Relaxed point defects in Yb6Nb13C18 (R-3)

Each is one defect in a periodic cell, named by the atoms that it adds and removes. Nearby atoms may have rearranged, and its site needn't be the most stable one. Unless it was free, the lattice is the bulk crystal's, which may come from another functional.

One interstitial H atom (C18HNb13Yb6), relaxed in LDA with the lattice free:
38
Lattice="0 0 7.7998 0 -8.0223 10.3998 6.9475 4.0111 10.3998" pbc="T T T"
Nb 0.01 -0.004 3.893
C 1.887 -0.225 5.138
Yb 0.758 -1.728 6.458
H 0.01 -0.004 7.793
C 2.998 1.285 7.792
Nb 1.483 -3.385 9.078
Yb 1.877 -0.219 9.128
C 0.387 -4.794 10.393
C 0.757 -1.74 10.448
C 3.699 -0.427 10.428
Nb 2.201 -5.061 11.678
Nb 2.575 -1.918 11.678
Nb 2.95 1.26 11.707
Yb 5.839 2.498 11.728
C 1.14 -6.512 13.048
C 1.488 -3.41 12.957
C 4.347 -2.072 12.992
C 4.747 1.024 13.028
Nb 0.385 -4.848 14.278
Nb 3.294 -3.601 14.278
Nb 3.674 -0.419 14.308
Nb 6.582 0.829 14.307
C 5.828 2.492 15.538
C 2.221 -5.043 15.557
C 2.621 -1.947 15.593
C 5.479 -0.609 15.628
Yb 1.129 -6.517 16.858
Nb 4.018 -5.28 16.878
Nb 4.393 -2.101 16.907
Nb 4.766 1.041 16.908
C 6.211 -2.279 18.138
C 3.269 -3.592 18.157
C 6.58 0.774 18.192
Yb 5.091 -3.801 19.458
Nb 5.485 -0.635 19.508
C 3.97 -5.305 20.793
Yb 6.21 -2.292 22.127
C 5.081 -3.794 23.447
